Relaxed structures from a DFT study of these cases:
- tricarbonyl(2,3-dimethylbutadiene)ruthenium adsorbed on a full inhibitor layer of acetylacetone (enol) (bound by Hacac → C5H7O2* + ½ H2; 2.7 per nm²) on bare Cu(111)
- the reaction Ru(dmbd)(CO)3 → Ru(dmbd)(CO)2* + CO* (Ru(dmbd)(CO)3 = tricarbonyl(2,3-dimethylbutadiene)ruthenium) at a full inhibitor layer of acetylacetone (enol) (bound by Hacac → C5H7O2* + ½ H2; 2.7 per nm²) on bare Cu(111)
- the reaction [C5H7O2]* + Ru(dmbd)(CO)3 → [C5H7O2]Ru(dmbd)(CO)2* + CO (Ru(dmbd)(CO)3 = tricarbonyl(2,3-dimethylbutadiene)ruthenium) at a full inhibitor layer of acetylacetone (enol) (bound by Hacac → C5H7O2* + ½ H2; 2.7 per nm²) on bare Cu(111)
- tricarbonyl(2,3-dimethylbutadiene)ruthenium adsorbed on a full inhibitor layer of acetylacetone (enol) (bound by Hacac → C5H7O2* + ½ H2; 2.7 per nm²), less one molecule per cell, on bare Cu(111)
- the reaction Ru(dmbd)(CO)3 → Ru(dmbd)(CO)2* + CO* (Ru(dmbd)(CO)3 = tricarbonyl(2,3-dimethylbutadiene)ruthenium) at a full inhibitor layer of acetylacetone (enol) (bound by Hacac → C5H7O2* + ½ H2; 2.7 per nm²), less one molecule per cell, on bare Cu(111)

They can include metastable forms and reference structures, such as a clean host or a free molecule. Learned potentials proposed many of the starting structures, and made any amorphous part.

A slab (C29Cu108H38O11Ru), relaxed in r2SCAN+rVV10 with the first 54 atoms held:
187
Lattice="13.0813 0 0 -6.5407 11.3288 0 0 0 30" pbc="T T F"
Cu 2.907 0 6
Cu 7.267 0 6
Cu 11.628 0 6
Cu 0.727 1.259 6
Cu 5.087 1.259 6
Cu 9.448 1.259 6
Cu -1.454 2.518 6
Cu 2.907 2.518 6
Cu 7.267 2.518 6
Cu 0.727 3.776 6
Cu 5.087 3.776 6
Cu 9.448 3.776 6
Cu -1.454 5.035 6
Cu 2.907 5.035 6
Cu 7.267 5.035 6
Cu -3.634 6.294 6
Cu 0.727 6.294 6
Cu 5.087 6.294 6
Cu -1.454 7.553 6
Cu 2.907 7.553 6
Cu 7.267 7.553 6
Cu -3.634 8.811 6
Cu 0.727 8.811 6
Cu 5.087 8.811 6
Cu -5.814 10.07 6
Cu -1.453 10.07 6
Cu 2.907 10.07 6
Cu 1.454 0 8.056
Cu 5.814 0 8.056
Cu 10.174 0 8.056
Cu -0.727 1.259 8.056
Cu 3.634 1.259 8.056
Cu 7.994 1.259 8.056
Cu 1.454 2.518 8.056
Cu 5.814 2.518 8.056
Cu 10.174 2.518 8.056
Cu -0.727 3.776 8.056
Cu 3.634 3.776 8.056
Cu 7.994 3.776 8.056
Cu -2.907 5.035 8.056
Cu 1.454 5.035 8.056
Cu 5.814 5.035 8.056
Cu -0.727 6.294 8.056
Cu 3.634 6.294 8.056
Cu 7.994 6.294 8.056
Cu -2.907 7.553 8.056
Cu 1.454 7.553 8.056
Cu 5.814 7.553 8.056
Cu -5.087 8.811 8.056
Cu -0.727 8.811 8.056
Cu 3.634 8.811 8.056
Cu -2.907 10.07 8.056
Cu 1.454 10.07 8.056
Cu 5.814 10.07 8.056
Cu 8.719 0.002 10.106
Cu 2.175 1.249 10.067
Cu 6.534 1.251 10.1
Cu 10.891 1.26 10.11
Cu -0.023 2.506 10.106
Cu 4.355 2.497 10.074
Cu 8.711 2.508 10.126
Cu 2.163 3.767 10.134
Cu 6.532 3.761 10.081
Cu 10.894 3.761 10.123
Cu 0.003 5.023 10.147
Cu 4.331 5.019 10.1
Cu 8.716 5.024 10.092
Cu -2.182 6.294 10.11
Cu 2.167 6.269 10.122
Cu 6.545 6.292 10.11
Cu 0.002 7.523 10.114
Cu 4.363 7.537 10.062
Cu -2.197 8.788 10.126
Cu 2.168 8.794 10.067
Cu 6.553 8.806 10.144
Cu -4.377 10.039 10.148
Cu -0.012 10.051 10.066
Cu 4.348 10.057 10.064
Cu -2.193 11.311 10.067
Cu 6.545 11.297 10.093
Cu 8.702 7.546 10.157
Cu 2.922 0.008 12.092
Cu 0.761 1.208 12.068
Cu 5.058 1.233 12.128
Cu 7.176 2.429 12.146
Cu 2.919 2.469 12.119
Cu 5.035 3.744 12.09
Cu 9.443 3.756 12.108
Cu 7.193 5.047 12.09
Cu -1.43 5.05 12.112
Cu 5.049 6.278 12.09
Cu 9.422 6.312 12.123
Cu 2.933 7.578 12.068
Cu 5.045 8.8 12.08
Cu 0.759 8.853 12.077
Cu 2.901 10.039 12.124
Cu -1.445 10.101 12.09
Cu 0.699 11.297 12.134
Cu 5.087 11.258 12.065
Cu 9.397 1.165 12.175
Cu 11.64 2.438 12.17
Cu 0.755 3.71 12.174
Cu 2.938 4.999 12.223
Cu 0.764 6.299 12.204
Cu 7.234 7.523 12.232
Cu -1.432 7.602 12.162
Cu -3.606 8.793 12.224
Cu -5.829 10.1 12.277
O 7.856 3.74 13.6
O -2.844 5.118 13.717
O 10.292 1.965 13.833
O -0.348 3.252 13.878
O -0.193 7.312 13.869
O 1.96 5.578 13.955
O 6.794 7.644 14.237
O -3.589 8.761 14.314
C 6.534 8.812 14.645
C -4.236 9.797 14.646
C -5.657 9.929 14.562
H 4.402 8.575 14.787
H -0.054 9.885 14.847
H -2.517 11.078 14.758
C 7.886 3.83 14.887
C 0.35 7.817 14.913
C 10.635 1.559 14.996
C -0.229 2.695 15.02
C 10.075 5.005 14.985
H 4.408 6.098 14.971
C 2.29 6.253 14.988
H -6.052 10.859 14.956
H 1.886 2.859 15.068
H 2.862 11.159 15.062
H 2.506 0.541 15.259
H 6.537 2.231 15.271
H 5.815 3.824 15.292
C 5.221 9.038 15.346
C -3.472 10.938 15.271
H -0.957 5.346 15.436
H -1.395 8.92 15.429
C 1.525 7.314 15.493
C -0.31 9.029 15.489
H 5.017 10.097 15.491
C 11.855 1.892 15.597
C 6.704 3.262 15.6
C 8.945 4.414 15.569
C 9.649 0.683 15.706
C 3.578 5.867 15.653
H 8.72 1.242 15.849
C 1.045 2.954 15.764
H 3.587 4.785 15.809
H -2.039 6.663 15.848
C -1.937 5.573 15.857
H 1.048 3.993 16.11
H 5.277 8.552 16.327
H -3.262 10.675 16.315
H 8.257 7.434 16.446
H 1.892 7.815 16.38
H 0.012 9.241 16.508
H 12.054 1.486 16.579
H 1.173 2.292 16.619
H 8.903 4.406 16.647
H 3.738 6.383 16.599
H 10.011 0.331 16.671
H 6.805 3.303 16.684
H -2.01 5.218 16.884
H 6.741 6.64 17.032
H -3.231 8.385 17.095
C 7.701 7.067 17.302
O -5.941 11.192 17.657
C -5.687 10.169 18.11
C -3.177 8.339 18.177
C 8.386 6.455 18.407
H -2.374 8.926 18.61
H 8.415 4.339 18.762
H 6.809 5.066 18.807
C -3.519 7.123 18.861
Ru 7.847 8.523 18.967
C 7.853 5.223 19.081
C 6.097 8.075 19.577
H -1.957 5.916 19.655
O 5.035 7.767 19.885
C -2.704 6.63 20.018
H 7.918 5.273 20.167
H -2.164 7.452 20.487
C -4.7 9.274 20.642
H -3.301 6.129 20.778
O -4.356 9.707 21.645

A slab (C29Cu108H38O11Ru), relaxed in r2SCAN+rVV10 with the first 54 atoms held:
187
Lattice="13.0813 0 0 -6.5407 11.3288 0 0 0 30" pbc="T T F"
Cu 2.907 0 6
Cu 7.267 0 6
Cu 11.628 0 6
Cu 0.727 1.259 6
Cu 5.087 1.259 6
Cu 9.448 1.259 6
Cu -1.454 2.518 6
Cu 2.907 2.518 6
Cu 7.267 2.518 6
Cu 0.727 3.776 6
Cu 5.087 3.776 6
Cu 9.448 3.776 6
Cu -1.454 5.035 6
Cu 2.907 5.035 6
Cu 7.267 5.035 6
Cu -3.634 6.294 6
Cu 0.727 6.294 6
Cu 5.087 6.294 6
Cu -1.454 7.553 6
Cu 2.907 7.553 6
Cu 7.267 7.553 6
Cu -3.634 8.811 6
Cu 0.727 8.811 6
Cu 5.087 8.811 6
Cu -5.814 10.07 6
Cu -1.453 10.07 6
Cu 2.907 10.07 6
Cu 1.454 0 8.056
Cu 5.814 0 8.056
Cu 10.174 0 8.056
Cu -0.727 1.259 8.056
Cu 3.634 1.259 8.056
Cu 7.994 1.259 8.056
Cu 1.454 2.518 8.056
Cu 5.814 2.518 8.056
Cu 10.174 2.518 8.056
Cu -0.727 3.776 8.056
Cu 3.634 3.776 8.056
Cu 7.994 3.776 8.056
Cu -2.907 5.035 8.056
Cu 1.454 5.035 8.056
Cu 5.814 5.035 8.056
Cu -0.727 6.294 8.056
Cu 3.634 6.294 8.056
Cu 7.994 6.294 8.056
Cu -2.907 7.553 8.056
Cu 1.454 7.553 8.056
Cu 5.814 7.553 8.056
Cu -5.087 8.811 8.056
Cu -0.727 8.811 8.056
Cu 3.634 8.811 8.056
Cu -2.907 10.07 8.056
Cu 1.454 10.07 8.056
Cu 5.814 10.07 8.056
Cu 8.718 0.002 10.106
Cu 2.175 1.25 10.067
Cu 6.535 1.255 10.104
Cu 10.891 1.26 10.11
Cu -0.023 2.505 10.106
Cu 4.355 2.498 10.075
Cu 8.709 2.507 10.126
Cu 2.164 3.767 10.134
Cu 6.532 3.762 10.083
Cu 10.893 3.76 10.122
Cu 0.004 5.023 10.146
Cu 4.331 5.019 10.101
Cu 8.716 5.025 10.092
Cu -2.181 6.295 10.108
Cu 2.168 6.269 10.122
Cu 6.546 6.291 10.111
Cu 0.002 7.523 10.113
Cu 4.364 7.537 10.062
Cu -2.195 8.79 10.124
Cu 2.169 8.794 10.066
Cu 6.555 8.805 10.146
Cu -4.377 10.041 10.146
Cu -0.012 10.054 10.067
Cu 4.348 10.056 10.063
Cu -2.193 11.313 10.069
Cu 6.545 11.297 10.093
Cu 8.704 7.547 10.154
Cu 2.922 0.01 12.093
Cu 0.763 1.203 12.068
Cu 5.061 1.237 12.134
Cu 2.921 2.47 12.12
Cu 5.036 3.746 12.095
Cu 9.442 3.756 12.104
Cu -1.425 5.045 12.107
Cu 7.192 5.046 12.095
Cu 5.049 6.279 12.092
Cu 9.423 6.31 12.119
Cu 2.933 7.577 12.068
Cu 5.046 8.798 12.078
Cu 0.761 8.857 12.074
Cu 2.9 10.04 12.122
Cu -1.443 10.106 12.09
Cu 0.7 11.303 12.136
Cu 5.085 11.257 12.063
Cu 9.396 1.168 12.175
Cu 7.181 2.442 12.158
Cu 11.639 2.436 12.169
Cu 0.756 3.707 12.172
Cu 2.936 5 12.225
Cu 0.765 6.3 12.202
Cu 7.234 7.519 12.235
Cu -1.431 7.605 12.157
Cu -3.609 8.794 12.21
Cu 7.247 10.097 12.28
O 7.9 3.789 13.619
O -2.781 5.141 13.71
O 10.288 1.95 13.839
O -0.326 3.183 13.876
O -0.227 7.311 13.862
O 1.92 5.569 13.957
O 6.906 7.611 14.271
O -3.545 8.833 14.265
C 6.584 8.779 14.64
C -5.645 9.924 14.571
H 4.457 8.493 14.664
C -4.221 9.829 14.652
H -0.141 9.876 14.831
C 7.934 3.919 14.904
C 0.312 7.818 14.908
H -2.514 11.111 14.887
C 10.633 1.519 14.993
C -0.217 2.624 15.019
C 10.181 4.978 14.976
H 4.361 6.066 14.987
C 2.245 6.246 14.99
H -6.069 10.836 14.974
H 2.836 11.136 15.045
H 1.897 2.812 15.088
H 2.48 0.55 15.334
H 6.519 2.394 15.349
H 5.863 4.015 15.285
H -0.822 5.306 15.273
C 5.232 8.966 15.275
C -3.492 10.951 15.346
H 4.991 10.016 15.425
C 1.485 7.314 15.488
H -1.442 8.885 15.455
C -0.359 9.02 15.488
C 11.862 1.823 15.59
C 6.723 3.432 15.63
C 9.024 4.458 15.576
C 9.637 0.649 15.698
C 3.525 5.853 15.667
H 8.716 1.22 15.85
C 1.049 2.887 15.776
H 3.524 4.774 15.839
C -1.751 5.404 15.83
H 1.033 3.92 16.139
H -1.875 6.463 16.081
H 5.242 8.46 16.247
H 1.853 7.815 16.375
H -3.339 10.655 16.392
H -0.014 9.251 16.496
H 12.058 1.406 16.567
H 1.176 2.215 16.624
H 3.684 6.383 16.605
H 7.136 6.868 16.633
H -4.164 7.734 16.572
H 10 0.281 16.657
H 6.814 3.525 16.712
H 8.996 4.446 16.657
H -1.708 4.831 16.756
C -3.754 7.789 17.575
H -2.827 8.349 17.644
C 6.899 6.631 17.664
O 6.669 10.802 17.709
H 5.889 6.261 17.811
C 7.031 9.813 18.164
C 7.901 6.068 18.528
C 9.189 6.682 18.479
H -2.258 5.383 18.925
H 7.9 3.984 18.989
Ru 7.684 8.22 18.994
C -2.761 6.25 19.364
C 7.589 4.928 19.451
H -2.02 7.044 19.451
H 6.516 4.864 19.631
C 6.27 7.971 20.25
C -4.261 9.089 20.259
H 8.098 5.003 20.411
H -3.088 5.971 20.365
O 5.404 7.775 20.976
O -3.547 9.581 21.008

A slab (C29Cu108H38O11Ru), relaxed in r2SCAN+rVV10 with the first 54 atoms held:
187
Lattice="13.0813 0 0 -6.5407 11.3288 0 0 0 30" pbc="T T F"
Cu 2.907 0 6
Cu 7.267 0 6
Cu 11.628 0 6
Cu 0.727 1.259 6
Cu 5.087 1.259 6
Cu 9.448 1.259 6
Cu -1.454 2.518 6
Cu 2.907 2.518 6
Cu 7.267 2.518 6
Cu 0.727 3.776 6
Cu 5.087 3.776 6
Cu 9.448 3.776 6
Cu -1.454 5.035 6
Cu 2.907 5.035 6
Cu 7.267 5.035 6
Cu -3.634 6.294 6
Cu 0.727 6.294 6
Cu 5.087 6.294 6
Cu -1.454 7.553 6
Cu 2.907 7.553 6
Cu 7.267 7.553 6
Cu -3.634 8.811 6
Cu 0.727 8.811 6
Cu 5.087 8.811 6
Cu -5.814 10.07 6
Cu -1.453 10.07 6
Cu 2.907 10.07 6
Cu 1.454 0 8.056
Cu 5.814 0 8.056
Cu 10.174 0 8.056
Cu -0.727 1.259 8.056
Cu 3.634 1.259 8.056
Cu 7.994 1.259 8.056
Cu 1.454 2.518 8.056
Cu 5.814 2.518 8.056
Cu 10.174 2.518 8.056
Cu -0.727 3.776 8.056
Cu 3.634 3.776 8.056
Cu 7.994 3.776 8.056
Cu -2.907 5.035 8.056
Cu 1.454 5.035 8.056
Cu 5.814 5.035 8.056
Cu -0.727 6.294 8.056
Cu 3.634 6.294 8.056
Cu 7.994 6.294 8.056
Cu -2.907 7.553 8.056
Cu 1.454 7.553 8.056
Cu 5.814 7.553 8.056
Cu -5.087 8.811 8.056
Cu -0.727 8.811 8.056
Cu 3.634 8.811 8.056
Cu -2.907 10.07 8.056
Cu 1.454 10.07 8.056
Cu 5.814 10.07 8.056
Cu 6.538 6.305 10.036
Cu 2.186 1.237 10.074
Cu 10.905 1.242 10.116
Cu 6.52 1.26 10.146
Cu -0.021 2.507 10.096
Cu 4.366 2.485 10.095
Cu 8.72 2.51 10.138
Cu 2.16 3.769 10.098
Cu 6.545 3.755 10.074
Cu -0.013 5.017 10.145
Cu 4.351 5.038 10.093
Cu 8.729 5.006 10.082
Cu -2.188 6.265 10.07
Cu 2.167 6.27 10.076
Cu 0.011 7.536 10.109
Cu 4.379 7.554 10.115
Cu 8.682 7.553 10.132
Cu -2.21 8.807 10.072
Cu 2.157 8.791 10.099
Cu -0.002 10.032 10.109
Cu 4.354 10.044 10.105
Cu -4.381 10.058 10.129
Cu -2.175 11.326 10.1
Cu 2.177 11.326 10.085
Cu 6.536 11.287 10.1
Cu 10.891 3.75 10.154
Cu 6.536 8.787 10.201
Cu 0.76 1.223 12.044
Cu 7.252 5.057 12.016
Cu -1.481 7.532 12.031
Cu 2.914 7.525 12.044
Cu 2.905 0.047 12.1
Cu 9.391 1.179 12.116
Cu 2.918 2.52 12.07
Cu 5.08 3.77 12.062
Cu 2.95 4.996 12.129
Cu 5.097 6.292 12.149
Cu 9.425 6.315 12.073
Cu 2.85 10.039 12.096
Cu -1.4 10.057 12.069
Cu 0.703 11.308 12.105
Cu 5.115 11.262 12.105
Cu 7.21 2.485 12.186
Cu 11.643 2.458 12.163
Cu 0.75 3.735 12.154
Cu 9.438 3.796 12.191
Cu -1.452 5.07 12.171
Cu 0.69 6.306 12.152
Cu -3.662 8.752 12.159
Cu 0.721 8.793 12.235
Cu 5.07 1.261 12.284
Cu 5.033 8.795 12.274
Cu -5.798 10.069 12.293
Cu 7.25 7.578 12.431
C 6.602 6.129 13.541
O -2.779 10.053 13.578
O 10.557 1.424 13.748
O 1.935 5.774 13.727
O -0.12 2.844 13.844
O 8.201 3.244 13.812
O -2.472 4.651 13.913
C 4.433 9.575 14.095
O 0.617 8.249 14.215
C -5.671 10.771 14.25
O 4.423 1.487 14.325
O 3.308 9.791 14.411
O 6.552 5.703 14.643
H -1.736 7.856 14.582
Ru 6.234 9.286 14.644
O 1.48 0.363 14.656
C -2.401 9.845 14.805
H 4.368 5.272 14.853
C 2.377 5.974 14.921
C 10.598 1.531 15.019
C 8.121 3.588 15.042
H 3.188 4.012 15.019
C -0.274 2.678 15.101
H 6.037 3.262 15.115
C 10.317 4.763 15.144
H -3.419 8.01 15.066
H 8.601 0.811 15.169
C -2.417 8.422 15.228
C 1.166 8.118 15.339
C 4.396 0.918 15.442
C 3.434 5.016 15.361
H -0.945 5.853 15.489
H 1.763 2.681 15.614
C 11.675 2.113 15.688
C 9.119 4.3 15.706
H 5.055 6.872 15.719
C 1.963 7.016 15.735
C -2.072 10.85 15.682
C 9.466 0.962 15.815
C 6.899 3.136 15.77
H 0.947 4.214 15.926
H 0.656 10.127 15.856
H 6.976 2.067 15.987
C 0.842 3.129 15.985
C 5.276 7.876 16.038
C -1.759 5.406 16.06
H 8.335 6.875 16.214
H 3.213 11.315 16.206
H -2.114 8.294 16.266
H 3.602 5.034 16.439
H 4.423 8.408 16.443
C 0.954 9.209 16.359
H 12.7 0.121 16.466
H 4.309 2.813 16.478
C 5.874 10.408 16.459
C 6.578 8.108 16.569
H 9.218 1.608 16.657
C 4.222 1.754 16.691
H 6.748 3.676 16.704
H -1.348 4.649 16.731
H -2.237 6.16 16.686
H 2.385 7.052 16.732
H -1.905 10.552 16.71
H 11.636 2.101 16.77
H 8.97 4.487 16.762
C 6.904 9.47 16.775
H 4.861 10.222 16.8
C 7.535 7.014 16.939
H -4.589 10.888 16.944
H 0.688 2.841 17.026
H 7.014 6.064 17.016
H 0.153 8.915 17.044
H 1.853 9.374 16.956
H 3.232 1.556 17.114
H -4.061 9.215 17.138
C -4.868 9.914 17.341
H 4.953 1.469 17.45
H 7.993 7.242 17.906
H -4.967 10.011 18.429

A slab (C29Cu108H38O11Ru), relaxed in r2SCAN+rVV10 with the first 54 atoms held:
187
Lattice="13.0813 0 0 -6.5407 11.3288 0 0 0 30" pbc="T T F"
Cu 2.907 0 6
Cu 7.267 0 6
Cu 11.628 0 6
Cu 0.727 1.259 6
Cu 5.087 1.259 6
Cu 9.448 1.259 6
Cu -1.454 2.518 6
Cu 2.907 2.518 6
Cu 7.267 2.518 6
Cu 0.727 3.776 6
Cu 5.087 3.776 6
Cu 9.448 3.776 6
Cu -1.454 5.035 6
Cu 2.907 5.035 6
Cu 7.267 5.035 6
Cu -3.634 6.294 6
Cu 0.727 6.294 6
Cu 5.087 6.294 6
Cu -1.454 7.553 6
Cu 2.907 7.553 6
Cu 7.267 7.553 6
Cu -3.634 8.811 6
Cu 0.727 8.811 6
Cu 5.087 8.811 6
Cu -5.814 10.07 6
Cu -1.453 10.07 6
Cu 2.907 10.07 6
Cu 1.454 0 8.056
Cu 5.814 0 8.056
Cu 10.174 0 8.056
Cu -0.727 1.259 8.056
Cu 3.634 1.259 8.056
Cu 7.994 1.259 8.056
Cu 1.454 2.518 8.056
Cu 5.814 2.518 8.056
Cu 10.174 2.518 8.056
Cu -0.727 3.776 8.056
Cu 3.634 3.776 8.056
Cu 7.994 3.776 8.056
Cu -2.907 5.035 8.056
Cu 1.454 5.035 8.056
Cu 5.814 5.035 8.056
Cu -0.727 6.294 8.056
Cu 3.634 6.294 8.056
Cu 7.994 6.294 8.056
Cu -2.907 7.553 8.056
Cu 1.454 7.553 8.056
Cu 5.814 7.553 8.056
Cu -5.087 8.811 8.056
Cu -0.727 8.811 8.056
Cu 3.634 8.811 8.056
Cu -2.907 10.07 8.056
Cu 1.454 10.07 8.056
Cu 5.814 10.07 8.056
Cu 0.001 0.004 10.139
Cu 2.157 1.246 10.125
Cu 6.514 1.24 10.086
Cu 10.896 1.242 10.091
Cu -0.002 2.487 10.1
Cu 4.362 2.491 10.086
Cu 8.719 2.499 10.098
Cu 2.184 3.779 10.075
Cu 6.545 3.78 10.106
Cu 10.895 3.762 10.089
Cu -0.014 5.034 10.095
Cu 4.346 5.028 10.094
Cu 8.708 5.022 10.107
Cu -2.195 6.292 10.108
Cu 2.179 6.286 10.095
Cu 6.554 6.264 10.115
Cu 4.351 7.544 10.093
Cu 8.723 7.546 10.116
Cu -0.011 7.551 10.148
Cu -2.194 8.806 10.117
Cu 2.156 8.783 10.112
Cu 6.536 8.797 10.078
Cu -0.009 10.035 10.124
Cu -4.362 10.053 10.11
Cu 4.366 10.064 10.088
Cu -2.191 11.313 10.099
Cu 2.181 11.316 10.078
Cu 9.398 1.21 12.133
Cu 5.088 1.296 12.15
Cu -1.408 2.52 12.084
Cu 2.902 2.53 12.083
Cu 7.235 2.477 12.104
Cu 9.389 3.707 12.085
Cu 0.741 3.752 12.063
Cu 5.066 3.764 12.109
Cu -1.411 5.021 12.112
Cu 0.689 6.271 12.119
Cu 5.103 6.276 12.094
Cu 9.38 6.316 12.12
Cu 7.239 7.546 12.132
Cu 2.956 7.568 12.134
Cu 5.097 8.79 12.131
Cu -1.429 10.042 12.121
Cu 2.919 10.044 12.08
Cu 7.246 10.031 12.143
Cu -3.698 11.307 12.119
Cu 0.74 11.326 12.081
Cu 5.096 11.252 12.138
Cu 2.924 4.991 12.152
Cu -1.462 7.539 12.165
Cu -3.69 8.8 12.185
Cu 0.727 1.239 12.292
Cu 7.239 5.008 12.254
Cu 0.751 8.804 12.256
O 10.842 1.38 13.617
O 10.241 4.88 13.589
O -2.164 11.313 13.628
O 2.123 6.281 13.662
O -2.334 8.531 13.967
O 0.611 1.597 14.347
O 7.514 4.438 14.287
O 0.991 8.926 14.296
H 4.479 6.589 14.385
H -0.69 3.833 14.713
C -2.643 4.597 14.844
C 10.725 1.259 14.907
H 8.625 1.574 14.941
H -0.763 5.564 14.948
C 1.951 6.123 14.939
C -2.157 11.327 14.919
H 1.617 4.027 14.969
H 5.994 5.982 15.032
H 2.576 11.226 14.998
H 3.829 2.035 15.11
H 8.4 7.176 15.124
H 4.839 10.049 15.106
H 5.547 1.728 15.202
H 3.288 4.49 15.154
C -2.202 8.852 15.191
C -1.216 4.62 15.265
C 5.134 6.605 15.263
H 3.54 8.794 15.345
C 9.36 0.895 15.383
C 8.035 4.187 15.4
C 1.177 8.468 15.448
C 4.573 1.347 15.527
C 0.076 1.576 15.484
C 2.271 4.759 15.457
C 5.525 8.025 15.55
C 4.565 9.088 15.527
H 6.64 10.517 15.577
C 9.418 4.272 15.715
C -2.231 10.174 15.685
C 11.779 1.405 15.782
C 1.532 7.13 15.786
H -2.562 6.887 15.949
C 6.845 8.383 15.93
H 4.581 6.152 16.086
H -0.899 7.425 16.059
C 7.923 7.369 16.094
H 6.083 3.888 16.243
C -1.936 7.749 16.17
C 7.066 9.767 16.231
H -1.078 4.476 16.336
H 0.535 10.332 16.291
H 2.015 1.715 16.396
H 9.279 0.895 16.47
C 7.124 3.739 16.522
H 2.172 4.685 16.539
H 7.544 6.425 16.477
H 4.522 1.342 16.615
C 1.04 9.423 16.61
H -5.039 10.022 16.629
C 0.969 1.738 16.692
H 7.287 2.677 16.727
H 9.703 4.033 16.732
H 11.532 1.361 16.832
H 1.525 6.893 16.843
H -4.403 7.738 16.782
H -2.168 10.297 16.759
H 2.04 9.677 16.978
H 0.755 2.689 17.187
H -2.087 8.064 17.203
H 0.769 0.947 17.418
H 7.342 4.276 17.448
H 0.501 8.965 17.442
Ru 5.465 8.996 17.557
C 4.182 7.773 18.255
C 4.697 10.576 18.304
O 3.424 7.003 18.645
O 10.736 0.16 18.791
C 6.742 8.636 18.928
O 7.565 8.433 19.7
